Relaxed structures: Pm-3m TiRu(110) on Fddd Sc2Te3(001)

4 cells of TiRu(110) on 1 of Sc2Te3(001), with [1-1-2] along [110]; the film is strained by −4.6% and −4.7% in the plane and +3.5% along its normal. The learned potential PET-MAD placed the film on the substrate, for up to three pairs of terminations. DFT then relaxed up to 6 Å on each side of the interface, with the rest of the substrate held and the rest of the film rigid, and the same atoms of each slab alone.

The interface (24 Ru, 16 Sc, 24 Te and 24 Ti atoms), relaxed in r2SCAN+rVV10:
88
Lattice="7.1562 0 0 2.3884 6.7459 0 0 0 50.4" pbc="T T F"
Te 2.53 1.778 7.159
Te 7.02 4.969 7.154
Sc 4.773 3.379 7.704
Sc 3.577 0.004 9.201
Sc 8.35 3.374 9.202
Te 6.024 1.582 9.409
Te 3.517 5.167 9.409
Te 2.397 1.708 11.325
Te 7.152 5.039 11.326
Sc 4.773 3.376 11.395
Te 5.963 1.687 13.403
Sc 1.194 3.373 13.432
Te 3.581 5.059 13.403
Sc 0 0 15.47
Te 2.404 1.661 15.461
Sc 4.772 3.373 15.451
Te 7.141 5.085 15.461
Te 5.965 1.685 17.518
Sc 1.194 3.373 17.489
Te 3.58 5.061 17.518
Sc 0 0 19.613
Te 2.386 1.688 19.584
Te 7.159 5.058 19.584
Te 5.947 1.712 21.642
Sc 1.194 3.373 21.632
Te 3.598 5.034 21.642
Sc 3.578 0 21.651
Sc 0 0 23.671
Te 2.387 1.686 23.699
Te 7.158 5.06 23.699
Sc 3.577 -0.001 25.743
Te 5.951 1.704 25.712
Te 3.591 5.041 25.712
Sc 7.154 0 27.682
Sc 4.77 3.372 27.699
Te 2.347 1.744 27.808
Te 7.193 5.001 27.808
Sc 3.575 0 29.703
Te 6.099 1.783 29.812
Te 3.44 4.963 29.812
Ti 7.153 0 31.853
Ti 4.769 3.373 31.854
Ru 4.759 0.837 32.044
Ru 4.78 5.91 32.044
Ti 2.357 1.724 32.079
Ti 7.181 5.023 32.08
Ru 7.143 2.522 32.163
Ru 2.396 4.225 32.163
Ti 5.955 1.683 34.246
Ti 3.583 5.064 34.246
Ti 3.575 0.001 34.298
Ru 1.187 0.837 34.256
Ru 3.583 2.531 34.256
Ti 8.347 3.374 34.349
Ru 5.955 4.216 34.256
Ru 8.351 5.91 34.256
Ti 7.153 0.001 36.514
Ru 4.768 0.844 36.515
Ti 2.386 1.682 36.534
Ru 7.151 2.528 36.52
Ti 4.769 3.374 36.513
Ru 2.387 4.219 36.52
Ti 7.152 5.065 36.534
Ru 4.769 5.903 36.515
Ru 1.19 0.844 38.748
Ru 3.576 2.53 38.748
Ru 5.962 4.217 38.748
Ru 8.348 5.903 38.748
Ti 3.575 0.001 38.773
Ti 5.961 1.687 38.773
Ti 8.347 3.374 38.773
Ti 3.577 5.06 38.773
Ti 7.155 0.003 41.043
Ru 4.77 0.844 40.979
Ti 2.385 1.69 41.043
Ru 7.156 2.53 40.979
Ti 4.771 3.376 41.043
Ru 2.386 4.216 40.979
Ti 7.158 5.062 41.043
Ru 4.772 5.903 40.979
Ru 1.191 0.842 43.101
Ru 3.577 2.528 43.101
Ru 5.963 4.215 43.101
Ru 8.35 5.901 43.101
Ti 3.578 0.003 43.299
Ti 5.964 1.689 43.299
Ti 8.35 3.376 43.299
Ti 3.58 5.062 43.299

The strained slab of Pm-3m TiRu(110) alone (24 Ru and 24 Ti atoms), relaxed in r2SCAN+rVV10:
48
Lattice="7.1562 0 0 2.3884 6.7459 0 0 0 25.6" pbc="T T F"
Ti 7.154 0.005 7.106
Ti 2.384 1.692 7.106
Ti 4.77 3.378 7.106
Ti 7.156 5.065 7.106
Ru 4.769 0.848 7.321
Ru 7.155 2.534 7.321
Ru 2.385 4.221 7.321
Ru 4.771 5.907 7.321
Ti 3.576 0.005 9.404
Ru 1.191 0.848 9.443
Ti 5.962 1.692 9.404
Ru 3.577 2.535 9.443
Ti 8.348 3.378 9.404
Ru 5.963 4.221 9.443
Ti 3.578 5.065 9.404
Ru 8.349 5.908 9.443
Ti 7.154 0.005 11.665
Ru 4.769 0.848 11.675
Ti 2.384 1.692 11.665
Ru 7.155 2.535 11.675
Ti 4.77 3.378 11.665
Ru 2.385 4.221 11.675
Ti 7.156 5.065 11.665
Ru 4.771 5.908 11.675
Ti 3.576 0.005 13.92
Ru 1.191 0.848 13.895
Ti 5.962 1.692 13.92
Ru 3.577 2.535 13.895
Ti 8.348 3.378 13.92
Ru 5.963 4.221 13.895
Ti 3.578 5.065 13.92
Ru 8.349 5.908 13.895
Ru 4.771 0.848 16.126
Ru 7.157 2.535 16.126
Ru 2.387 4.221 16.126
Ru 4.773 5.907 16.126
Ti 7.156 0.008 16.19
Ti 2.386 1.694 16.19
Ti 4.772 3.381 16.19
Ti 7.159 5.067 16.19
Ru 1.192 0.847 18.248
Ru 3.578 2.533 18.248
Ru 5.964 4.22 18.248
Ru 8.351 5.906 18.248
Ti 3.579 0.007 18.446
Ti 5.965 1.694 18.446
Ti 8.351 3.38 18.446
Ti 3.581 5.067 18.446
